Relaxed surfaces of Zr3Ca2O8 (P-1)

Miller indices refer to the conventional cell with roughly a = 6.4 Å, b = 7.5 Å, c = 8.1 Å, alpha = 78.3°, beta = 73.4°, gamma = 71.5°. A slab's termination, or an adsorbate's site, needn't be the most stable one. Unless it was free, the lattice is the bulk crystal's, which may come from another functional.

A (02-1) slab (16 Ca, 64 O and 24 Zr atoms), relaxed in r2SCAN:
104
Lattice="6.3599 0 0 -0.6051 17.8766 0 0 0 26.9963" pbc="T T F"
O 1.675 10.554 7.859
O 1.827 7.421 7.953
O 5.095 12.384 8.061
O 5.337 5.586 8.223
O 5.021 8.77 8.238
O 1.331 17.562 8.163
O 1.583 14.204 8.36
O 5.174 15.784 8.451
O 0.417 2.007 8.652
Zr -0.168 10.605 8.716
Zr 2.84 9.025 8.785
Ca 2.826 16.026 8.82
Zr 0.044 7.213 8.891
Ca 2.774 12.319 8.912
Zr -0.233 13.905 8.903
Zr -0.472 17.702 8.865
Ca 2.828 1.623 9.038
Ca 3.205 5.65 9.019
Zr 6.09 3.849 9.179
O 4.131 3.443 9.54
O 1.162 5.171 9.563
O 4.436 0.08 9.79
O 0.857 9.12 9.806
O 0.495 12.078 9.917
O 3.823 10.519 9.99
O 3.191 7.627 10.223
O 0.163 17.645 10.711
O 5.956 6.936 10.894
O -0.442 14.566 10.893
O 3.006 12.995 11.158
O 2.534 15.797 11.246
O 2.907 1.826 11.292
O 6.177 3.556 11.282
O 3.44 5.153 11.563
Zr 4.209 3.293 11.755
Zr 3.422 17.785 11.788
Ca 1.096 5.444 11.894
Zr 4.128 7.154 11.907
Zr 3.82 10.924 12.031
Zr 0.598 16.089 12.008
Ca 0.889 1.593 12.121
Ca 0.692 8.808 12.053
Ca 0.898 12.632 12.094
Zr 4.155 14.288 12.1
O 4.721 9.117 12.369
O 1.943 10.637 12.572
O 5.089 12.441 12.583
O 4.808 16.434 12.635
O 5.063 1.399 12.693
O 2.252 7.232 12.977
O 1.658 17.62 13.081
O 0.491 14.723 13.431
O 5.318 6.686 13.565
O 4.151 3.789 13.915
O 3.556 14.178 14.019
O 1.35 2.134 14.304
O 1.001 4.975 14.361
O 0.72 8.969 14.414
O 3.866 10.772 14.424
O 1.087 12.292 14.627
Ca 5.524 1.94 14.875
Zr 1.653 7.121 14.897
Ca 4.91 8.777 14.902
Ca 5.117 12.602 14.943
Zr 5.211 5.321 14.988
Zr 1.989 10.486 14.965
Zr 1.681 14.255 15.09
Ca 4.713 15.965 15.102
Zr 2.204 0.24 15.241
Zr 2.387 3.625 15.209
O 2.368 16.257 15.433
O 3.506 1.707 15.704
O -0.369 17.854 15.714
O 3.274 5.613 15.75
O 2.803 8.415 15.839
O -0.109 6.843 16.103
O -0.148 14.474 16.102
O 5.645 3.764 16.285
O 2.618 13.782 16.773
O 1.986 10.89 17.007
O 5.313 9.332 17.08
O 1.977 3.453 17.206
O 4.952 12.289 17.19
O 4.646 16.238 17.433
O 2.283 0.089 17.457
Zr -0.282 17.56 17.817
Ca 3.585 1.91 17.958
Ca 2.603 15.76 17.977
Zr -0.079 3.707 18.132
Zr 6.042 7.504 18.094
Ca 3.034 9.091 18.084
Zr 5.764 14.196 18.106
Ca 2.982 5.384 18.176
Zr 2.969 12.384 18.212
O 5.997 1.525 18.344
Zr 5.976 10.805 18.28
O 0.635 5.625 18.545
O 4.225 7.205 18.637
O 4.477 3.847 18.834
O 0.787 12.64 18.759
O 0.471 15.824 18.773
O 0.714 9.025 18.935
O 3.982 13.988 19.044
O 4.133 10.856 19.138

A (201) slab (16 Ca, 64 O and 24 Zr atoms), relaxed in r2SCAN with the first 50 atoms held:
104
Lattice="7.4814 0 0 1.3202 15.5715 0 0 0 25.8764" pbc="T T F"
O 3.853 2.169 10.577
O 3.108 15.005 10.561
O 7.341 15.017 10.591
O 6.906 8.462 10.8
O 7.388 1.925 10.909
O 4.13 8.457 10.914
O 1.78 7.06 10.973
Zr 7.055 12.785 11.182
Zr 1.883 3.072 11.296
Ca 5.651 3.514 11.285
Ca 3.513 12.763 11.265
Zr 3.666 6.457 11.446
Zr 7.407 6.457 11.446
Ca 3.82 0.151 11.626
Ca 1.681 9.4 11.606
Zr 5.449 9.843 11.595
Zr 0.277 0.13 11.709
O 5.553 5.855 11.918
O 3.202 4.458 11.977
O 7.426 10.989 11.982
O 0.426 4.453 12.091
O 3.479 10.746 12.314
O 1.312 13.469 12.3
O 5.545 13.481 12.33
O 1.965 1.391 12.396
O 5.709 3.295 13.481
O 3.45 6.776 13.547
O 7.683 6.788 13.576
O 5.515 9.512 13.562
O 7.248 0.233 13.785
O 4.472 0.228 13.899
O 1.568 9.268 13.894
O 3.442 14.403 13.958
Zr 7.397 4.556 14.167
Ca 3.855 4.535 14.251
Zr 3.546 10.415 14.281
Ca 7.313 10.857 14.271
Zr 1.588 13.8 14.431
Zr 5.328 13.8 14.431
Ca 2.023 1.172 14.591
Zr 5.791 1.614 14.581
Ca 5.482 7.494 14.611
Zr 1.939 7.472 14.694
O 7.215 13.198 14.904
O 0.287 2.761 14.967
O 4.864 11.801 14.962
O 2.089 11.796 15.077
O 3.821 2.517 15.3
O 1.654 5.241 15.285
O 5.887 5.253 15.315
O 3.81 4.323 7.477
O 3.263 10.548 7.457
O 5.64 7.527 7.824
O 1.457 7.567 7.8
O 7.202 10.238 7.793
O 1.432 15.045 7.799
O 2.405 1.088 8.111
O 5.212 14.061 8.071
O 5.308 1.114 8.174
Ca 5.218 11.684 8.18
Zr 5.319 5.52 8.318
Zr 1.605 11.212 8.277
Ca 1.85 5.496 8.492
Ca 3.441 8.497 8.522
Zr 3.294 14.728 8.523
Ca 7.471 2.077 8.598
Zr 3.831 2.526 8.569
Zr 7.375 8.37 8.615
Zr 7.085 14.772 8.558
O 5.797 3.645 8.991
O 2.88 12.733 9.013
O 7.515 12.741 9.135
O 1.796 3.411 9.323
O 7.151 5.994 9.41
O 3.841 6.101 9.434
O 1.679 9.74 9.485
O 5.349 11.535 10.421
O 3.645 8.722 15.455
O 7.316 10.517 16.391
O 5.154 14.156 16.443
O 1.844 14.263 16.467
O 5.878 1.275 16.554
O 1.48 7.516 16.741
O 1.877 1.041 16.886
O 6.115 7.524 16.864
Zr 3.844 2.16 17.307
Ca 7.684 2.609 17.279
Zr 1.91 5.486 17.318
Zr 1.619 11.887 17.261
Zr 5.7 5.529 17.353
Ca 5.553 11.76 17.354
Ca 7.144 14.762 17.385
Zr 7.389 9.045 17.599
Zr 3.676 14.737 17.559
O 2.366 3.572 17.703
Ca 3.777 8.574 17.696
O 5.27 3.598 17.766
O 3.782 6.197 17.805
O 7.563 5.212 18.077
O 1.793 10.019 18.084
O 3.354 12.73 18.052
O 7.538 12.69 18.076
O 3.864 0.363 18.4
O 5.732 9.709 18.42

A (122) slab (16 Ca, 64 O and 24 Zr atoms), relaxed in r2SCAN with the first 46 atoms held:
104
Lattice="9.8333 0 0 4.358 11.7814 0 0 0 26.731" pbc="T T F"
O 8.948 4.007 11.17
O 8.289 7.618 11.209
O 4.332 8.872 11.226
O 11.394 6.154 11.443
O 11.086 9.479 11.357
Zr 9.259 5.915 11.662
Zr 12.404 8.02 11.728
Ca 6.032 7.312 11.827
Ca 8.757 9.685 11.823
Ca 10.116 2.198 11.902
Zr 3.158 4.755 11.865
Zr 5.337 10.646 11.865
Ca 11.749 11.606 11.906
Zr 3.745 1.49 12.001
Zr 6.89 3.595 12.067
O 4.755 3.356 12.286
O 5.062 0.031 12.372
O 1.983 0.638 12.503
O 7.86 1.892 12.52
O 7.2 5.503 12.559
O 3.888 6.513 12.913
O 6.393 9.279 13.093
O 13.747 11.186 13.217
O 2.367 3.931 13.514
O 9.72 5.838 13.638
O 12.225 8.603 13.818
O 3.896 1.443 14.211
O 9.773 2.697 14.228
O 8.913 9.614 14.171
O 6.693 3.304 14.359
O 11.359 11.761 14.445
Zr 8.011 1.845 14.73
Zr 9.224 11.522 14.664
Ca 1.639 1.137 14.829
Ca 4.365 3.511 14.825
Zr 10.777 4.471 14.866
Ca 7.356 5.431 14.908
Ca 10.082 7.805 14.904
Zr 12.956 10.362 14.866
Zr 3.71 7.097 15.003
Zr 6.855 9.201 15.069
O 4.72 8.963 15.288
O 5.028 5.638 15.374
O 11.781 6.245 15.505
O 7.825 7.499 15.522
O 7.166 11.11 15.561
O 4.053 6.276 7.677
O 7.182 5.578 7.877
O 8.349 1.862 8.135
O 4.377 3.143 8.083
O 13.077 10.232 8.094
O 6.888 8.997 8.169
O 1.71 0.549 8.3
O 11.087 3.706 8.455
Zr 5.236 5.052 8.59
Ca 4.512 8.291 8.591
Zr 9.297 0.296 8.694
O 9.412 10.036 8.718
Ca 8.765 4.014 8.794
Ca 11.769 5.895 8.844
Zr 7.5 10.834 8.837
Ca 6.083 1.737 8.904
Zr 2.661 2.461 8.904
Zr 7.715 7.2 8.93
Zr 11.326 9.816 9.224
O 9.435 6.189 9.357
O 12.215 8.016 9.548
O 5.944 6.803 9.725
O 11.645 11.721 9.681
O 3.986 0.906 9.845
O 6.475 3.615 10.04
O 3.766 5.111 10.044
O 9.813 0.227 10.614
O 6.937 10.321 10.586
O 2.402 2.879 10.928
O 9.354 0.456 15.803
O 1.943 3.108 16.117
O 9.176 4.796 16.145
O 12.348 10.006 16.687
O 9.639 11.501 16.691
O 7.77 2.429 16.886
O 10.169 8.313 17.006
O 4.469 3.396 17.05
O 3.899 7.101 17.183
O 6.678 8.928 17.374
Zr 4.788 5.301 17.507
Zr 9.095 0.874 17.827
Ca 5.673 1.598 17.827
Zr 8.399 7.917 17.801
Zr 8.614 4.282 17.894
Ca 4.344 9.222 17.887
Ca 7.349 11.103 17.937
Zr 2.459 3.04 18.037
O 6.702 5.08 18.013
Ca 11.602 6.826 18.14
Zr 10.878 10.065 18.141
O 5.026 11.41 18.276
O 10.045 2.786 18.431
O 7.378 0.192 18.648
O 3.407 1.473 18.596
O 3.037 4.885 18.637
O 9.225 6.12 18.562
O 8.932 9.539 18.854
O 12.061 8.841 19.054

A (10-2) slab (16 Ca, 64 O and 24 Zr atoms), relaxed in r2SCAN with the first 48 atoms held:
104
Lattice="7.4814 0 0 -1.8111 15.9325 0 0 0 26.0542" pbc="T T F"
O 0.118 5.052 10.838
O 1.965 9.767 10.812
O 3.821 12.882 10.772
O 2.431 15.837 10.754
O 2.221 3.204 11.132
O 5.469 3.172 11.133
Zr 3.731 1.885 11.383
Ca 0.188 1.956 11.433
Zr 5.791 11.892 11.367
Ca 0.174 14.753 11.352
Zr 2.004 5.284 11.568
Zr 5.745 5.284 11.568
Ca 3.82 8.612 11.704
Zr 0.277 8.683 11.753
Ca 2.023 11.747 11.785
Zr 3.888 14.608 11.77
O 1.787 7.364 12.004
O 6.021 7.396 12.003
O 2.043 0.801 12.324
O 3.891 5.516 12.298
O -0.234 10.664 12.382
O 4.472 10.769 12.427
O 5.857 13.619 12.364
O 1.91 13.845 12.709
O 4.102 2.007 13.345
O 1.54 5.083 13.627
O 0.155 2.233 13.69
O 6.246 5.188 13.672
O 3.969 15.051 13.73
O 2.122 10.336 13.756
O -0.008 8.456 14.051
O 4.225 8.488 14.05
Zr 2.125 1.244 14.284
Ca 3.989 4.105 14.269
Zr 5.735 7.169 14.301
Ca 2.193 7.24 14.35
Zr 0.267 10.568 14.486
Zr 4.008 10.568 14.486
Ca 5.824 13.896 14.622
Ca 5.838 1.098 14.703
Zr 0.221 3.96 14.688
Zr 2.281 13.967 14.671
O 3.792 12.648 14.922
O 0.543 12.68 14.921
O 4.047 6.085 15.242
O 5.895 10.8 15.216
O 3.582 0.015 15.3
O 2.191 2.97 15.282
O 5.393 7.269 7.534
O 1.999 7.643 7.819
O 3.848 15.89 7.776
O -0.294 4.23 7.887
O 0.524 10.786 7.984
O 3.403 10.569 8.08
O -1.466 13.953 8.191
O 1.946 0.489 8.404
Ca 5.614 9.417 8.402
Ca -0.087 6.461 8.53
Zr 3.755 6.753 8.49
Ca 3.907 12.643 8.479
O 1.695 13.918 8.49
Zr 0.009 12.556 8.64
Zr 2.07 15.901 8.646
Zr 5.652 15.908 8.66
Ca 1.701 3.345 8.773
Zr 1.959 9.44 8.787
Zr 5.815 3.429 9.004
O 4.077 2.149 9.053
O -0.189 2.009 9.253
O 5.753 11.522 9.39
O 5.204 5.334 9.533
O 2.445 5.382 9.462
O 3.912 8.329 9.571
O -0.129 8.51 9.77
O 0.265 12.68 10.581
O 5.348 15.643 10.655
O 0.664 0.209 15.399
O 5.747 3.171 15.473
O 6.142 7.342 16.285
O 2.1 7.522 16.483
O 0.808 10.518 16.522
O 3.567 10.47 16.592
O 0.259 4.33 16.664
O -1.28 13.843 16.801
O 1.935 13.703 17.002
Zr 0.197 12.422 17.05
Zr 4.054 6.411 17.268
Ca 4.312 12.507 17.281
Zr 6.003 3.295 17.414
Zr -1.451 15.876 17.394
Zr 2.131 15.883 17.408
Ca 6.099 9.391 17.524
O 4.317 1.934 17.564
Ca 2.105 3.209 17.575
Zr 2.257 9.099 17.564
Ca 0.398 6.435 17.652
O 4.067 15.362 17.651
O -0.003 1.899 17.863
O 2.609 5.282 17.974
O 5.488 5.066 18.071
O 4.013 8.209 18.235
O -1.175 11.622 18.167
O 0.353 15.895 18.278
O 0.619 8.583 18.52
